Relaxed structures from a DFT study of interstitial H in amorphous In2O3

They can include metastable forms and reference structures, such as a clean host or a free molecule. Learned potentials proposed many of the starting structures, and made any amorphous part.

A periodic cell (1 H, 72 In and 108 O atoms, charge -1), relaxed in HSE06:
181
Lattice="13.4625 0 0 0 13.4625 0 0 0 13.4625" pbc="T T T"
O 3.859 8.475 0.115
In 0.626 2.944 0.268
O 11.763 6.876 0.308
O 12.444 9.532 0.263
O 3.115 11.419 0.407
In 6.926 13.389 0.495
O 12.456 4.25 0.749
O 1.078 7.101 0.689
In 12.404 0.091 0.848
O 7.062 7.236 0.815
In 4.847 10.286 0.779
In 8.341 10.672 0.845
O 5.359 1.238 0.867
O 10.837 1.529 0.948
O 0.279 11.934 1.091
O 8.121 1.538 1.183
O 9.5 4.04 1.247
In 5.391 6.092 1.175
In 10.831 8.44 1.224
O 6.493 4.26 1.365
O 2.337 3.373 1.546
In 8.451 5.845 1.531
O 2.925 0.382 1.617
O 3.372 6.146 1.656
O 5.747 12.006 1.707
In 12.949 6.102 1.837
In 2.652 8.187 1.881
O 8.36 12.389 1.916
O 13.4 1.829 1.958
In 2.12 11.91 2.243
In 12.953 10.155 2.343
In 9.64 0.414 2.411
In 11.549 2.954 2.392
O 1.562 9.89 2.435
O 9.714 7.206 2.506
In 7.965 3.082 2.603
O 4.622 9.225 2.613
O 10.715 10.03 2.66
In 4.74 0.244 2.761
O 7.729 9.798 2.762
In 1.889 1.767 2.895
O 12.739 8.027 2.879
O 11.495 13.04 2.9
In 2.689 4.776 3.055
O 5.91 6.374 3.165
O 0.821 5.636 3.333
O 11.799 4.783 3.441
O 9.783 2.173 3.53
In 6.336 8.323 3.487
O 8.299 4.999 3.579
O 1.297 13.351 3.63
In 7.073 11.64 3.661
O 3.629 11.813 3.733
O 6.386 0.117 3.941
O 6.436 2.917 3.965
O 2.598 7.929 4.062
In 9.551 8.661 4.073
O 3.605 1.318 4.289
O 12.92 11.185 4.31
In 10.784 11.519 4.342
O 1.78 3.298 4.399
In 10.096 5.473 4.425
In 0.562 7.618 4.443
In 12.96 0.079 4.513
O 12.456 2.179 4.512
In 6.272 4.904 4.534
O 4.058 4.824 4.629
In 3.851 9.786 4.559
O 8.863 12.361 4.615
In 13.426 4.222 4.801
O 7.787 8.047 4.96
O 5.864 10.643 5.203
In 2.819 13.019 5.212
O 10.671 7.192 5.28
O 5.011 8.08 5.357
In 6.586 1.519 5.453
In 10.694 1.922 5.647
O 10.286 9.941 5.554
In 3.451 6.623 5.718
O 11.318 13.207 5.812
In 3.264 3.05 5.908
O 1.228 6.237 5.857
O 10.34 4.03 5.964
O 2.438 10.342 6.035
O 13.272 8.716 6.13
O 8.637 1.66 6.218
In 0.345 10.773 6.198
O 0.965 12.832 6.24
O 6.888 4.459 6.477
In 6.712 8.88 6.514
In 8.648 12.797 6.625
O 5.042 2.282 6.744
O 13.102 4.136 6.779
In 11.223 8.541 6.775
O 6.664 13.419 6.917
O 3.904 12.861 7.005
O 1.952 1.957 7.151
In 8.643 3.667 7.214
O 3.84 4.904 7.227
In 5.699 11.557 7.244
O 7.703 10.748 7.336
O 2.995 7.557 7.541
O 11.58 1.748 7.706
In 11.486 5.027 7.668
In 0.704 7.218 7.65
O 5.003 9.697 7.919
In 2.926 9.658 7.956
O 12.737 11.168 7.999
In 11.773 13.085 8.018
In 0.153 2.559 8.088
In 5.531 4.004 8.068
O 9.515 5.36 8.094
O 12.09 6.99 8.111
In 2.018 13.392 8.052
O 7.015 7.724 8.198
In 5.183 0.725 8.314
O 9.786 12.475 8.259
O 10.222 8.961 8.509
O 1.17 8.904 8.798
O 0.172 0.388 8.911
O 1.23 5.647 8.936
O 8.971 2.647 8.997
In 3.214 6.023 8.985
In 9.072 10.576 9.003
O 2.256 11.436 9.079
O 5.893 2.312 9.348
O 12.214 3.912 9.348
In 8.336 6.556 9.293
O 5.599 12.309 9.341
O 6.94 4.881 9.428
O 3.405 0.736 9.496
In 5.86 8.695 9.646
In 0.214 10.386 9.782
In 10.805 2.489 9.868
O 1.109 2.765 10.034
O 4.118 4.375 9.961
In 11.006 7.566 9.983
O 4.422 7.22 10.255
O 7.49 9.884 10.318
In 7.546 2.789 10.434
In 3.752 12.138 10.426
O 11.37 0.634 10.531
In 3.122 2.596 10.454
In 0.359 4.767 10.541
O 10.042 11.231 10.764
O 12.256 9.012 10.922
O 4.524 10.052 10.85
In 0.043 0.385 10.961
O 7.01 7.141 11.033
In 5.668 5.463 11.062
O 12.453 6.192 11.286
O 13.16 11.741 11.318
In 6.49 11.315 11.37
O 1.898 6.914 11.543
In 3.227 8.54 11.584
In 9.781 13.096 11.603
O 8.603 1.374 11.669
O 10.405 3.579 11.728
O 2.196 12.974 11.72
O 1.403 9.591 11.75
O 6.82 3.827 12.031
O 5.117 12.666 12.115
In 11.429 10.592 12.177
O 3.823 2.212 12.329
O 1.351 4.25 12.331
H 8.583 5.58 12.354
In 0.043 7.891 12.374
In 7.813 8.183 12.56
O 7.981 12.23 12.606
In 11.18 5.22 12.683
O 0.045 1.169 12.811
O 9.168 6.18 12.837
In 1.286 11.357 12.77
O 4.556 5.221 12.87
In 3.645 0.273 13.137
In 9.396 2.534 13.226
In 2.486 5.749 13.16
O 6.647 9.928 13.17
O 10.961 12.389 13.217
O 9.476 9.276 13.277
In 5.384 3.154 13.397

A periodic cell (72 In and 108 O atoms), relaxed in r2SCAN:
180
Lattice="13.4625 0 0 0 13.4625 0 0 0 13.4625" pbc="T T T"
O 3.895 8.441 0.093
O 11.932 6.923 0.214
In 0.602 2.955 0.278
O 12.475 9.56 0.284
O 3.107 11.406 0.396
In 6.91 13.404 0.451
O 1.135 7.153 0.723
In 4.875 10.283 0.717
O 12.419 4.27 0.755
In 8.389 10.706 0.785
In 12.372 0.091 0.878
O 5.331 1.245 0.879
O 7.022 7.342 0.936
O 10.809 1.522 0.971
O 0.259 11.94 1.129
O 8.094 1.565 1.171
O 9.556 4.063 1.202
In 5.383 6.099 1.17
In 10.823 8.382 1.17
O 6.507 4.283 1.331
In 8.48 5.866 1.412
O 2.355 3.348 1.52
O 2.903 0.363 1.634
O 3.365 6.126 1.647
O 5.749 11.997 1.683
In 12.978 6.093 1.822
In 2.698 8.191 1.895
O 8.346 12.412 1.882
O 13.377 1.839 1.982
In 2.12 11.886 2.255
In 11.521 2.984 2.381
In 12.94 10.144 2.367
In 9.601 0.435 2.46
O 9.778 7.157 2.525
O 1.558 9.871 2.485
In 7.928 3.116 2.582
O 4.642 9.233 2.576
O 7.788 9.803 2.717
O 10.71 10.005 2.677
In 4.733 0.236 2.771
In 1.867 1.742 2.897
O 12.71 8.005 2.878
O 11.473 13.05 2.932
In 2.728 4.744 3.047
O 5.749 6.363 3.202
O 0.856 5.631 3.309
In 6.404 8.278 3.307
O 11.802 4.803 3.464
O 8.256 5.04 3.521
O 9.752 2.23 3.552
In 7.066 11.636 3.603
O 3.665 11.807 3.72
O 1.278 13.321 3.658
O 6.429 0.138 3.896
O 6.422 2.946 3.987
O 2.625 7.919 4.072
In 9.57 8.669 4.056
O 3.601 1.288 4.325
O 12.89 11.173 4.337
O 1.774 3.274 4.382
In 10.061 5.507 4.359
In 0.58 7.617 4.413
In 10.772 11.509 4.36
O 12.437 2.19 4.544
In 3.872 9.77 4.54
In 12.934 0.085 4.557
In 6.287 4.941 4.562
O 8.857 12.366 4.582
O 4.064 4.763 4.659
In 13.448 4.245 4.788
O 7.786 7.995 4.872
O 5.879 10.665 5.185
In 2.793 12.951 5.224
O 10.619 7.179 5.333
O 5.006 8.083 5.335
In 6.605 1.509 5.437
O 10.242 9.942 5.649
In 10.672 1.959 5.666
In 3.487 6.604 5.714
O 1.242 6.203 5.822
In 3.276 3.006 5.872
O 11.259 13.199 5.86
O 10.274 4.122 6.033
O 2.422 10.39 6.003
O 13.25 8.695 6.119
O 8.632 1.683 6.24
In 0.299 10.76 6.231
O 0.918 12.823 6.273
In 6.691 8.907 6.388
O 6.92 4.577 6.537
In 8.69 12.797 6.607
O 5.076 2.288 6.748
O 13.13 4.116 6.77
In 11.184 8.516 6.8
O 6.69 13.406 6.913
O 3.911 12.85 7.014
O 1.976 1.96 7.178
O 3.805 4.925 7.244
In 5.724 11.553 7.238
In 8.62 3.688 7.292
O 7.731 10.678 7.31
O 2.99 7.57 7.547
In 11.505 4.995 7.63
In 0.766 7.223 7.591
O 11.538 1.774 7.718
In 2.896 9.686 7.933
O 4.963 9.729 7.9
O 12.14 6.981 8.018
O 12.626 11.098 8.03
In 2.024 13.397 8.049
In 0.148 2.533 8.089
In 5.478 3.994 8.065
O 6.824 7.704 8.067
In 11.725 13.088 8.096
In 5.194 0.711 8.308
O 9.743 12.419 8.295
O 9.63 5.36 8.447
O 9.958 8.529 8.7
O 1.118 8.923 8.777
O 0.16 0.366 8.89
O 8.929 2.588 9
O 1.189 5.659 8.951
In 3.192 6.036 9.021
In 9.061 10.495 9
In 8.129 6.55 9.054
O 2.229 11.443 9.093
O 12.231 3.891 9.322
O 5.793 2.307 9.408
O 6.919 4.827 9.387
O 5.629 12.298 9.359
O 3.409 0.704 9.502
In 5.815 8.733 9.61
In 0.267 10.464 9.806
In 10.784 2.502 9.878
In 11.405 7.564 9.887
O 4.105 4.399 9.984
O 1.088 2.698 10.085
O 4.445 7.224 10.292
O 7.479 9.859 10.27
O 11.368 0.598 10.447
In 3.151 2.582 10.431
In 7.503 2.743 10.447
In 3.756 12.147 10.446
In 0.309 4.746 10.548
O 10.078 11.177 10.714
O 7.136 7.144 10.899
O 4.518 10.075 10.854
In 0.084 0.453 10.954
O 12.314 9.054 10.953
In 5.716 5.465 11.069
O 12.245 6.169 11.157
In 6.507 11.313 11.343
O 13.137 11.79 11.342
O 1.831 6.94 11.526
In 9.785 13.073 11.543
O 8.6 1.354 11.649
In 3.22 8.55 11.581
O 10.439 3.563 11.731
O 1.42 9.641 11.74
O 2.186 13.003 11.716
O 6.763 3.793 12.022
In 11.402 10.6 12.22
O 5.143 12.675 12.152
O 3.757 2.23 12.35
O 1.267 4.314 12.346
In 0.081 7.974 12.471
In 7.898 8.096 12.578
O 8 12.232 12.563
In 11.008 5.278 12.744
O 0.01 1.177 12.832
O 4.553 5.249 12.848
In 1.255 11.401 12.79
O 9.265 6.475 12.97
O 6.697 9.894 13.117
In 3.631 0.28 13.153
In 9.392 2.52 13.21
In 2.485 5.772 13.15
O 9.571 9.36 13.216
O 10.915 12.399 13.223
In 5.332 3.162 13.408
